Relaxed structures from a DFT study of these cases:
- dichlorobis(cyclopentadienyl)hafnium adsorbed on a full inhibitor layer of acetic acid (bound by AcOH + OH* → C2H3O2* + H2O; 6.7 per nm²) on amorphous HfO2 with 6.7 OH per nm²
- the reaction [C2H3O2]* + HfCp2Cl2 → Cl* + [C2H3O2]Hf(C5H5)2Cl* (HfCp2Cl2 = dichlorobis(cyclopentadienyl)hafnium) at a full inhibitor layer of acetic acid (bound by AcOH + OH* → C2H3O2* + H2O; 6.7 per nm²) on amorphous HfO2 with 6.7 OH per nm²
- dichlorobis(cyclopentadienyl)hafnium adsorbed on a full inhibitor layer of acetic acid (bound by AcOH + OH* → C2H3O2* + H2O; 6.7 per nm²), less one molecule per cell, on amorphous HfO2 with 6.7 OH per nm²
- the reaction [C2H3O2]* + HfCp2Cl2 → Cl* + [C2H3O2]Hf(C5H5)2Cl* (HfCp2Cl2 = dichlorobis(cyclopentadienyl)hafnium) at a full inhibitor layer of acetic acid (bound by AcOH + OH* → C2H3O2* + H2O; 6.7 per nm²), less one molecule per cell, on amorphous HfO2 with 6.7 OH per nm²
- the reaction O-H* + HfCp2Cl2 → O-Hf(C5H5)Cl2* + CpH (HfCp2Cl2 = dichlorobis(cyclopentadienyl)hafnium) at a full inhibitor layer of acetic acid (bound by AcOH + OH* → C2H3O2* + H2O; 6.7 per nm²), less one molecule per cell, on amorphous HfO2 with 6.7 OH per nm²
- the reaction O-H* + HfCp2Cl2 → O-Hf(C5H5)2Cl* + HCl (HfCp2Cl2 = dichlorobis(cyclopentadienyl)hafnium) at a full inhibitor layer of acetic acid (bound by AcOH + OH* → C2H3O2* + H2O; 6.7 per nm²), less one molecule per cell, on amorphous HfO2 with 6.7 OH per nm²

They can include metastable forms and reference structures, such as a clean host or a free molecule. Learned potentials proposed many of the starting structures, and made any amorphous part.

A slab (C24Cl2H38Hf29O70), relaxed in r2SCAN+rVV10 with the first 49 atoms held:
163
Lattice="11.0452 0 0 -0.3012 10.8186 0 0 0 32.5" pbc="T T F"
H 3.936 6.808 6
O 4.147 7.473 6.655
H 0.503 1.544 7.021
H 2.618 3.776 7.005
O 1.034 0.885 7.479
O 1.971 3.436 7.627
H 6.892 8.544 7.691
O 1.544 9.102 7.869
O 9.528 8.735 8.066
Hf 3.057 7.979 8.209
H 4.377 10.627 8.22
O 2.018 6.307 8.3
O 4.565 9.685 8.312
O 6.901 8.257 8.61
Hf -0.088 9.996 8.559
O 10.165 4.413 8.75
Hf 2.333 1.742 8.914
O 4.261 1.958 8.916
Hf 1.026 4.792 8.981
H 6.879 6.044 8.958
O 9.872 0.572 9.287
O 6.962 5.309 9.578
O 7.571 2.533 9.751
Hf 8.725 8.243 9.782
O 1.72 0.124 9.932
Hf 5.617 9.168 10.042
O 1.548 3.061 10.13
Hf 8.717 4.309 10.109
O 3.958 7.954 10.117
Hf 5.618 2.347 10.356
O 9.403 6.454 10.389
O 10.53 9.066 10.431
O 5.564 0.263 10.567
Hf 8.797 1.012 10.78
O 7.66 9.826 10.836
O 0.983 5.385 10.872
O 5.046 4.194 10.951
O 6.887 7.56 10.973
O 9.74 2.813 11.216
Hf 6.206 5.764 11.69
O 1.466 8.172 11.661
Hf 0.733 10.249 11.7
Hf -0.152 6.857 11.828
Hf 0.517 3.438 11.92
O 7.726 4.499 11.956
O 4.279 2.079 12.061
O 6.846 1.814 12.203
Hf 3.387 7.977 12.179
O 5.192 9.052 12.168
O 9.985 0.167 12.206
O 1.006 1.484 12.311
O 4.176 6.114 12.332
O 10.292 5.03 12.563
O 2.822 10.181 12.583
Hf 5.171 0.298 12.68
Hf 4.027 4.012 12.696
O 9.399 8.096 12.772
Hf 7.388 8.689 12.772
O 2.123 3.862 13.246
O 6.772 6.822 13.458
O 6.664 10.462 13.504
Hf 7.378 3.122 13.659
O 5.657 4.159 13.706
O 0.424 9.89 13.675
Hf 10.74 1.058 13.918
O 0.422 6.861 13.92
O 8.786 1.69 14.198
O -0.084 3.107 14.175
O 3.017 8.089 14.23
Hf 10.222 5.086 14.525
Hf 2.206 10.089 14.648
O 4.322 0.326 14.666
O 8.259 4.613 14.811
Hf 10.125 8.584 14.829
O 7.952 8.752 14.838
O 1.575 1.187 15.016
Hf 7.966 0.093 15.197
Hf 1.827 3.234 15.195
O 6.527 1.839 15.277
O 3.27 5.281 15.288
O 9.662 10.542 15.262
Hf 7.385 6.554 15.37
O 9.395 6.724 15.361
Hf 1.87 6.84 15.412
O 0.793 5.002 15.71
O 1.068 8.739 15.763
O 3.804 2.904 15.869
O 5.682 7.843 15.982
O 5.856 10.042 16.217
Hf 4.99 1.294 16.315
O 6.143 5.134 16.46
C 5.655 8.86 16.695
Hf 4.184 4.769 16.954
O 9.652 8.601 17.071
O 2.938 10.765 17.126
O 8.446 0.737 17.199
O 1.101 2.877 17.235
H 6.651 4.897 17.302
O 3.22 6.883 17.29
H 0.615 0.376 17.36
O 7.89 7.24 17.381
O 1.067 6.99 17.615
H 0.592 9.512 17.641
C 8.897 7.911 17.787
C 1.213 3.885 17.997
O 6.416 1.011 18.056
C 7.67 1.038 18.145
O 2.29 4.537 18.091
C 2.205 7.003 18.106
C 0.762 10.503 18.077
H 10.633 5.166 18.186
C 5.412 8.774 18.171
C 2.217 10.727 18.168
H 4.584 9.427 18.448
Cl 4.464 2.711 18.538
H 5.222 7.751 18.475
H 6.302 9.166 18.669
C 0.019 4.347 18.77
H 10.321 3.561 18.867
O 7.049 4.717 18.864
O 4.962 5.531 18.871
H 0.283 10.563 19.05
O 3.064 0.003 19.332
C 9.153 7.888 19.273
H 9.368 1.38 19.4
C 8.285 1.474 19.444
C 6.096 5.283 19.423
H 0.961 1.947 19.48
H 10.2 8.103 19.479
H 8.002 2.518 19.613
C 2.444 7.21 19.555
H 0.302 4.751 19.741
H 8.86 6.923 19.686
H 2.797 8.233 19.705
H 8.541 8.661 19.749
H 5.679 0.476 19.948
H 3.228 6.535 19.894
H 1.522 7.082 20.116
H 7.888 0.888 20.274
C 1.216 2.019 20.525
H 2.933 3.437 20.509
C 6.24 5.77 20.846
H 6.384 6.854 20.823
C 5.382 0.309 20.974
C 2.272 2.795 21.071
H 4.743 8.928 21.073
Hf 2.933 0.426 21.346
H 7.104 5.317 21.327
H 5.33 5.573 21.414
H 10.837 0.604 21.476
C 0.599 1.313 21.572
C 4.726 9.892 21.561
H 5.309 2.382 21.757
C 5.15 1.327 21.923
Cl 1.423 9.282 22.041
C 2.288 2.569 22.467
C 1.275 1.635 22.777
C 4.305 10.142 22.89
C 4.673 0.712 23.116
H 2.97 3.022 23.168
H 3.945 9.404 23.588
H 1.053 1.231 23.753
H 4.414 1.214 24.036

A slab (C24Cl2H38Hf29O70), relaxed in r2SCAN+rVV10 with the first 49 atoms held:
163
Lattice="11.0452 0 0 -0.3012 10.8186 0 0 0 32.5" pbc="T T F"
H 3.936 6.808 6
O 4.147 7.473 6.655
H 0.503 1.544 7.021
H 2.618 3.776 7.005
O 1.034 0.885 7.479
O 1.971 3.436 7.627
H 6.892 8.544 7.691
O 1.544 9.102 7.869
O 9.528 8.735 8.066
Hf 3.057 7.979 8.209
H 4.377 10.627 8.22
O 2.018 6.307 8.3
O 4.565 9.685 8.312
O 6.901 8.257 8.61
Hf -0.088 9.996 8.559
O 10.165 4.413 8.75
Hf 2.333 1.742 8.914
O 4.261 1.958 8.916
Hf 1.026 4.792 8.981
H 6.879 6.044 8.958
O 9.872 0.572 9.287
O 6.962 5.309 9.578
O 7.571 2.533 9.751
Hf 8.725 8.243 9.782
O 1.72 0.124 9.932
Hf 5.617 9.168 10.042
O 1.548 3.061 10.13
Hf 8.717 4.309 10.109
O 3.958 7.954 10.117
Hf 5.618 2.347 10.356
O 9.403 6.454 10.389
O 10.53 9.066 10.431
O 5.564 0.263 10.567
Hf 8.797 1.012 10.78
O 7.66 9.826 10.836
O 0.983 5.385 10.872
O 5.046 4.194 10.951
O 6.887 7.56 10.973
O 9.74 2.813 11.216
Hf 6.206 5.764 11.69
O 1.466 8.172 11.661
Hf 0.733 10.249 11.7
Hf -0.152 6.857 11.828
Hf 0.517 3.438 11.92
O 7.726 4.499 11.956
O 4.279 2.079 12.061
O 6.846 1.814 12.203
Hf 3.387 7.977 12.179
O 5.192 9.052 12.168
O 9.985 0.167 12.206
O 1.006 1.484 12.311
O 4.176 6.114 12.33
O 10.292 5.03 12.563
O 2.822 10.181 12.584
Hf 5.171 0.298 12.681
Hf 4.027 4.012 12.695
O 9.399 8.097 12.771
Hf 7.387 8.69 12.772
O 2.123 3.863 13.245
O 6.772 6.822 13.458
O 6.664 10.463 13.504
Hf 7.377 3.122 13.659
O 5.657 4.162 13.704
O 0.425 9.89 13.675
Hf 10.741 1.059 13.919
O 0.421 6.862 13.919
O 8.788 1.691 14.196
O -0.083 3.107 14.175
O 3.015 8.088 14.23
Hf 10.22 5.087 14.525
Hf 2.206 10.089 14.649
O 4.323 0.323 14.666
O 8.257 4.613 14.812
Hf 10.124 8.585 14.828
O 7.953 8.753 14.836
O 1.577 1.189 15.016
Hf 7.966 0.094 15.196
Hf 1.827 3.237 15.195
O 6.526 1.839 15.272
O 3.266 5.277 15.29
O 9.662 10.542 15.261
Hf 7.383 6.553 15.37
O 9.394 6.725 15.36
Hf 1.868 6.84 15.414
O 0.79 5.004 15.709
O 1.066 8.74 15.763
O 3.806 2.903 15.867
O 5.683 7.849 15.978
O 5.861 10.047 16.223
Hf 4.99 1.293 16.313
O 6.139 5.136 16.461
C 5.66 8.863 16.696
Hf 4.181 4.764 16.954
O 9.651 8.601 17.071
O 2.944 10.754 17.124
O 8.451 0.744 17.193
O 1.095 2.88 17.233
H 6.647 4.896 17.304
O 3.224 6.884 17.291
H 0.628 0.389 17.367
O 7.889 7.239 17.381
O 1.07 6.992 17.616
H 0.588 9.519 17.635
C 8.894 7.912 17.787
O 6.423 1.037 18.048
C 1.209 3.888 17.995
C 7.678 1.057 18.137
O 2.286 4.54 18.085
C 2.208 7.004 18.106
C 0.769 10.505 18.077
H 10.616 5.153 18.189
C 5.422 8.772 18.172
C 2.226 10.713 18.168
H 4.59 9.419 18.45
Cl 4.437 2.698 18.543
H 5.24 7.748 18.475
H 6.309 9.172 18.669
C 0.02 4.348 18.777
H 10.333 3.554 18.893
O 7.044 4.705 18.858
O 4.957 5.519 18.876
H 0.292 10.563 19.052
C 9.146 7.891 19.274
O 2.777 10.79 19.331
H 9.379 1.399 19.385
C 8.297 1.498 19.432
C 6.093 5.268 19.423
H 1.05 1.967 19.455
H 10.186 8.133 19.487
H 8.017 2.543 19.595
C 2.447 7.208 19.556
H 0.311 4.766 19.74
H 8.877 6.917 19.682
H 2.844 8.214 19.706
H 8.509 8.642 19.752
H 5.695 0.497 19.938
H 3.201 6.502 19.899
H 1.518 7.118 20.112
H 7.899 0.918 20.266
C 1.267 2.017 20.509
H 2.981 3.434 20.586
C 6.241 5.746 20.848
H 6.375 6.832 20.832
C 5.404 0.319 20.964
H 4.79 8.933 21.049
C 2.303 2.778 21.11
Hf 2.956 0.407 21.347
H 7.111 5.297 21.322
H 10.859 0.577 21.376
H 5.336 5.538 21.42
C 0.615 1.285 21.517
C 4.764 9.893 21.543
H 5.313 2.386 21.764
C 5.165 1.327 21.922
Cl 1.459 9.26 22.06
C 2.272 2.518 22.5
C 1.248 1.579 22.752
C 4.345 10.13 22.875
C 4.698 0.699 23.112
H 2.928 2.954 23.237
H 3.996 9.382 23.569
H 0.994 1.149 23.709
H 4.439 1.19 24.037

A slab (C24Cl2H38Hf29O70), relaxed in r2SCAN+rVV10 with the first 49 atoms held:
163
Lattice="11.0452 0 0 -0.3012 10.8186 0 0 0 32.5" pbc="T T F"
H 3.936 6.808 6
O 4.147 7.473 6.655
H 0.503 1.544 7.021
H 2.618 3.776 7.005
O 1.034 0.885 7.479
O 1.971 3.436 7.627
H 6.892 8.544 7.691
O 1.544 9.102 7.869
O 9.528 8.735 8.066
Hf 3.057 7.979 8.209
H 4.377 10.627 8.22
O 2.018 6.307 8.3
O 4.565 9.685 8.312
O 6.901 8.257 8.61
Hf -0.088 9.996 8.559
O 10.165 4.413 8.75
Hf 2.333 1.742 8.914
O 4.261 1.958 8.916
Hf 1.026 4.792 8.981
H 6.879 6.044 8.958
O 9.872 0.572 9.287
O 6.962 5.309 9.578
O 7.571 2.533 9.751
Hf 8.725 8.243 9.782
O 1.72 0.124 9.932
Hf 5.617 9.168 10.042
O 1.548 3.061 10.13
Hf 8.717 4.309 10.109
O 3.958 7.954 10.117
Hf 5.618 2.347 10.356
O 9.403 6.454 10.389
O 10.53 9.066 10.431
O 5.564 0.263 10.567
Hf 8.797 1.012 10.78
O 7.66 9.826 10.836
O 0.983 5.385 10.872
O 5.046 4.194 10.951
O 6.887 7.56 10.973
O 9.74 2.813 11.216
Hf 6.206 5.764 11.69
O 1.466 8.172 11.661
Hf 0.733 10.249 11.7
Hf -0.152 6.857 11.828
Hf 0.517 3.438 11.92
O 7.726 4.499 11.956
O 4.279 2.079 12.061
O 6.846 1.814 12.203
Hf 3.387 7.977 12.179
O 5.192 9.052 12.168
O 9.957 0.171 12.234
O 0.985 1.479 12.312
O 4.18 6.114 12.326
O 10.297 5.02 12.574
O 2.804 10.152 12.555
Hf 5.201 0.306 12.664
Hf 4.015 4.018 12.679
O 9.404 8.089 12.788
Hf 7.4 8.694 12.774
O 2.121 3.819 13.241
O 6.767 6.835 13.461
O 6.68 10.456 13.524
Hf 7.353 3.114 13.683
O 5.62 4.137 13.731
O 0.407 9.894 13.695
Hf 10.742 1.057 13.941
O 0.439 6.82 13.918
O 8.79 1.717 14.234
O -0.072 3.107 14.217
O 3.003 8.066 14.243
O 4.326 0.338 14.545
Hf 10.214 5.082 14.542
Hf 2.218 10.046 14.636
O 8.246 4.639 14.8
Hf 10.125 8.614 14.87
O 7.948 8.759 14.86
O 1.609 1.2 15.005
Hf 7.941 0.13 15.225
O 6.475 1.806 15.209
Hf 1.809 3.25 15.208
O 3.23 5.228 15.199
O 9.644 10.574 15.317
Hf 7.413 6.617 15.371
O 9.421 6.739 15.386
Hf 1.827 6.827 15.427
O 0.776 4.986 15.763
O 1.017 8.678 15.778
O 5.651 7.917 15.962
O 3.839 2.891 16.109
Hf 4.915 1.199 16.264
O 5.857 10.101 16.341
O 6.17 5.218 16.452
C 5.633 8.882 16.735
O 3.013 10.408 16.693
Hf 4.211 4.778 16.838
O 9.673 8.632 17.11
O 1.112 2.783 17.224
H 6.712 4.904 17.242
O 8.189 0.802 17.272
O 3.275 6.716 17.34
O 7.87 7.316 17.381
H 0.722 0.22 17.5
C 2.797 0.18 17.74
O 1.13 6.882 17.706
C 8.883 7.968 17.812
O 6.208 1.547 17.994
O 2.536 4.232 18.12
H 0.998 9.531 18.134
C 7.447 1.309 18.152
C 1.491 3.512 18.174
C 2.266 6.825 18.182
C 5.373 8.73 18.2
C 1.143 10.61 18.203
O 3.5 1.066 18.262
H 5.303 7.685 18.479
H 4.45 9.251 18.462
H 6.18 9.225 18.744
O 7.207 4.676 18.79
O 4.991 4.895 18.849
H 1.249 0.184 19.2
H 10.662 3.584 19.163
C 9.104 7.927 19.301
C 0.674 3.532 19.426
C 6.167 5.032 19.363
H 9.102 1.318 19.509
C 8.061 1.631 19.48
H 7.982 2.708 19.644
C 2.549 6.892 19.64
H 9.117 6.884 19.624
H 10.03 8.428 19.571
H 3.25 7.7 19.849
H 8.266 8.41 19.809
H 3.041 5.963 19.936
H 0.836 2.6 19.976
H 5.164 0.581 20.071
H 0.952 4.371 20.059
H 3.509 3.002 20.219
H 1.627 7.041 20.197
H 7.502 1.124 20.268
H 2.65 9.948 20.351
H 6.346 6.788 20.516
C 6.23 5.715 20.704
C 4.611 10.802 20.936
C 3.447 10.02 21.072
H 5.926 2.595 21.265
C 3.764 3.096 21.264
H 7.101 5.384 21.267
H 5.317 5.565 21.275
C 5.045 2.875 21.82
Cl 1.244 0.809 22.074
C 5.354 10.677 22.144
H 1.848 3.695 22.236
C 2.902 3.485 22.324
H 6.6 0.333 22.367
C 3.46 9.416 22.354
Hf 3.563 1.083 22.698
H 2.68 8.799 22.774
C 4.649 9.808 23.004
C 4.965 3.074 23.217
C 3.637 3.47 23.522
H 5.768 2.953 23.929
H 4.936 9.542 24.008
H 3.25 3.666 24.509
Cl 3.33 0.726 25.053

A slab (C24Cl2H38Hf29O70), relaxed in r2SCAN+rVV10 with the first 49 atoms held:
163
Lattice="11.0452 0 0 -0.3012 10.8186 0 0 0 32.5" pbc="T T F"
H 3.936 6.808 6
O 4.147 7.473 6.655
H 0.503 1.544 7.021
H 2.618 3.776 7.005
O 1.034 0.885 7.479
O 1.971 3.436 7.627
H 6.892 8.544 7.691
O 1.544 9.102 7.869
O 9.528 8.735 8.066
Hf 3.057 7.979 8.209
H 4.377 10.627 8.22
O 2.018 6.307 8.3
O 4.565 9.685 8.312
O 6.901 8.257 8.61
Hf -0.088 9.996 8.559
O 10.165 4.413 8.75
Hf 2.333 1.742 8.914
O 4.261 1.958 8.916
Hf 1.026 4.792 8.981
H 6.879 6.044 8.958
O 9.872 0.572 9.287
O 6.962 5.309 9.578
O 7.571 2.533 9.751
Hf 8.725 8.243 9.782
O 1.72 0.124 9.932
Hf 5.617 9.168 10.042
O 1.548 3.061 10.13
Hf 8.717 4.309 10.109
O 3.958 7.954 10.117
Hf 5.618 2.347 10.356
O 9.403 6.454 10.389
O 10.53 9.066 10.431
O 5.564 0.263 10.567
Hf 8.797 1.012 10.78
O 7.66 9.826 10.836
O 0.983 5.385 10.872
O 5.046 4.194 10.951
O 6.887 7.56 10.973
O 9.74 2.813 11.216
Hf 6.206 5.764 11.69
O 1.466 8.172 11.661
Hf 0.733 10.249 11.7
Hf -0.152 6.857 11.828
Hf 0.517 3.438 11.92
O 7.726 4.499 11.956
O 4.279 2.079 12.061
O 6.846 1.814 12.203
Hf 3.387 7.977 12.179
O 5.192 9.052 12.168
O 9.973 0.172 12.223
O 0.994 1.48 12.309
O 4.188 6.114 12.335
O 10.286 5.02 12.573
O 2.817 10.159 12.57
Hf 5.186 0.302 12.668
Hf 4.023 4.012 12.686
O 9.402 8.103 12.785
Hf 7.401 8.697 12.77
O 2.123 3.835 13.235
O 6.779 6.833 13.455
O 6.678 10.465 13.516
Hf 7.387 3.117 13.644
O 5.641 4.099 13.717
O 0.423 9.896 13.701
Hf 10.748 1.062 13.937
O 0.423 6.827 13.901
O 8.788 1.709 14.223
O -0.075 3.111 14.202
O 3.012 8.07 14.238
Hf 10.204 5.08 14.544
O 4.337 0.387 14.566
Hf 2.224 10.075 14.654
O 8.236 4.617 14.846
Hf 10.132 8.611 14.873
O 7.934 8.754 14.865
O 1.604 1.204 15.006
Hf 7.934 0.127 15.225
Hf 1.832 3.271 15.209
O 3.23 5.223 15.231
O 6.516 1.844 15.31
O 9.636 10.569 15.292
Hf 7.4 6.67 15.384
O 9.417 6.742 15.378
Hf 1.837 6.827 15.388
O 0.774 4.992 15.749
O 1.031 8.666 15.79
O 3.805 2.919 16.094
H 6.573 4.381 16.099
O 5.641 7.812 16.059
O 5.822 10.024 16.219
Hf 4.908 1.248 16.302
O 6.105 5.211 16.274
C 5.555 8.872 16.72
O 3.001 10.465 16.706
Hf 4.153 4.838 16.943
O 9.654 8.67 17.088
O 1.113 2.822 17.222
O 8.221 0.602 17.317
O 2.963 6.694 17.339
O 7.904 7.296 17.43
H 0.687 0.2 17.486
C 2.764 0.227 17.751
O 0.834 6.841 17.84
C 8.88 8.023 17.823
O 6.18 1.094 18.08
H 4.05 8.569 18.143
C 5.112 8.806 18.143
C 7.411 0.877 18.243
C 1.488 3.483 18.217
O 2.552 4.183 18.234
C 1.988 6.807 18.241
H 0.999 9.54 18.152
C 1.114 10.624 18.202
O 3.434 1.132 18.275
O 5.471 3.622 18.34
H 5.614 7.971 18.629
H 5.269 9.744 18.664
O 5.004 5.698 18.824
C 5.742 4.677 18.989
H 1.197 0.205 19.191
H 10.648 3.297 19.176
H 7.659 5.423 19.286
C 9.113 8.084 19.31
C 0.644 3.446 19.452
C 7.954 0.889 19.644
H 9.014 1.138 19.645
H 9.744 7.231 19.573
H 9.649 8.992 19.578
C 2.364 6.908 19.684
C 6.962 4.786 19.84
H 3.205 7.584 19.83
H 8.176 8.002 19.86
H 7.421 3.817 20.017
H 0.764 4.362 20.026
H 2.702 5.928 20.024
H 0.953 2.601 20.073
H 7.543 10.7 20.056
H 5.06 0.756 20.187
H 7.386 1.567 20.277
H 3.452 3.104 20.329
H 1.502 7.231 20.264
H 2.608 10.021 20.361
H 6.729 5.289 20.778
C 4.805 0.134 21.033
C 3.372 10.117 21.114
C 3.61 3.199 21.395
H 5.782 2.778 21.589
Cl 1.083 0.796 22.105
C 4.846 3.026 22.063
H 1.591 3.695 22.204
C 5.516 0.008 22.261
C 2.641 3.528 22.38
C 3.372 9.481 22.38
H 6.433 0.513 22.524
Hf 3.378 1.142 22.777
H 2.609 8.82 22.759
C 4.522 9.905 23.076
C 4.633 3.194 23.448
C 3.265 3.518 23.639
H 4.793 9.622 24.08
H 5.372 3.09 24.228
H 2.782 3.676 24.59
Cl 3.109 0.72 25.115

A slab (C14H28Hf28O70), relaxed in r2SCAN+rVV10 with the first 49 atoms held:
140
Lattice="11.0452 0 0 -0.3012 10.8186 0 0 0 30" pbc="T T F"
H 3.936 6.808 6
O 4.147 7.473 6.655
H 0.503 1.544 7.021
H 2.618 3.776 7.005
O 1.034 0.885 7.479
O 1.971 3.436 7.627
H 6.892 8.544 7.691
O 1.544 9.102 7.87
O 9.528 8.735 8.066
Hf 3.057 7.979 8.209
H 4.377 10.627 8.22
O 2.018 6.307 8.3
O 4.565 9.685 8.312
O 6.901 8.257 8.61
Hf -0.088 9.996 8.559
O 10.165 4.413 8.75
Hf 2.333 1.742 8.914
O 4.261 1.958 8.916
Hf 1.026 4.792 8.981
H 6.879 6.044 8.958
O 9.872 0.572 9.287
O 6.962 5.309 9.578
O 7.571 2.533 9.751
Hf 8.725 8.243 9.782
O 1.72 0.124 9.932
Hf 5.617 9.168 10.042
O 1.548 3.061 10.13
Hf 8.717 4.309 10.109
O 3.958 7.954 10.117
Hf 5.618 2.347 10.356
O 9.403 6.454 10.389
O 10.53 9.066 10.431
O 5.564 0.263 10.567
Hf 8.797 1.012 10.78
O 7.66 9.826 10.836
O 0.983 5.385 10.872
O 5.046 4.194 10.951
O 6.887 7.56 10.973
O 9.74 2.813 11.216
Hf 6.206 5.764 11.69
O 1.466 8.172 11.661
Hf 0.733 10.249 11.7
Hf -0.152 6.857 11.828
Hf 0.517 3.438 11.92
O 7.726 4.499 11.956
O 4.279 2.079 12.061
O 6.846 1.814 12.203
Hf 3.387 7.977 12.179
O 5.192 9.052 12.168
O 9.958 0.156 12.223
O 0.983 1.47 12.307
O 4.195 6.113 12.334
O 10.286 5.024 12.57
O 2.821 10.167 12.572
Hf 5.174 0.303 12.681
Hf 4.025 4.014 12.712
O 9.413 8.097 12.791
Hf 7.403 8.702 12.765
O 2.116 3.8 13.218
O 6.797 6.83 13.443
O 6.673 10.46 13.525
Hf 7.404 3.122 13.631
O 5.656 4.082 13.74
O 0.426 9.89 13.694
Hf 10.725 1.044 13.927
O 0.465 6.813 13.895
O 8.774 1.693 14.229
O 10.943 3.096 14.176
O 3.027 8.09 14.237
Hf 10.235 5.081 14.539
O 4.339 0.412 14.586
Hf 2.242 10.078 14.652
O 8.268 4.619 14.833
Hf 10.155 8.624 14.869
O 7.952 8.752 14.863
O 1.555 1.17 15.019
O 3.276 5.262 15.082
Hf 7.925 0.115 15.239
Hf 1.794 3.21 15.175
O 9.637 10.565 15.306
O 6.544 1.822 15.372
Hf 7.447 6.675 15.359
O 9.462 6.745 15.374
Hf 1.86 6.823 15.385
O 0.81 4.969 15.735
O 1.049 8.675 15.774
O 3.746 2.877 15.884
O 5.668 7.794 15.985
H 6.723 4.415 16.191
O 5.777 9.996 16.2
O 6.196 5.224 16.285
Hf 4.936 1.268 16.361
Hf 4.228 4.764 16.722
C 5.603 8.824 16.69
O 3.026 10.453 16.729
O 9.718 8.622 17.114
O 1.129 2.791 17.243
O 3.261 6.682 17.279
O 8.2 0.444 17.357
O 7.94 7.278 17.408
H 0.695 0.2 17.607
O 1.124 6.842 17.693
C 2.781 0.212 17.764
O 5.376 3.206 17.791
C 8.968 7.914 17.816
O 2.643 4.192 18.073
C 2.271 6.808 18.138
H 1.04 9.49 18.123
O 6.166 0.828 18.203
C 1.65 3.406 18.197
C 5.364 8.691 18.164
C 7.39 0.576 18.319
O 3.419 1.155 18.266
C 1.157 10.565 18.25
H 5.164 7.659 18.427
H 4.568 9.359 18.492
H 6.278 9.008 18.67
C 5.486 3.883 18.88
O 5.085 5.069 18.877
H 1.298 0.073 19.276
C 9.308 7.754 19.277
H 9.893 6.835 19.366
H 0.242 2.561 19.569
C 1.086 3.245 19.576
C 2.588 6.967 19.585
H 9.929 8.579 19.623
C 7.971 0.394 19.697
H 2.98 7.975 19.742
H 8.186 10.253 19.738
H 8.731 1.16 19.867
H 7.133 3.073 19.925
H 0.774 4.224 19.946
H 3.364 6.261 19.877
H 8.408 7.645 19.882
C 6.071 3.255 20.097
H 1.87 2.873 20.237
H 1.686 6.844 20.179
H 5.599 2.287 20.259
H 7.209 0.447 20.469
H 5.948 3.912 20.953
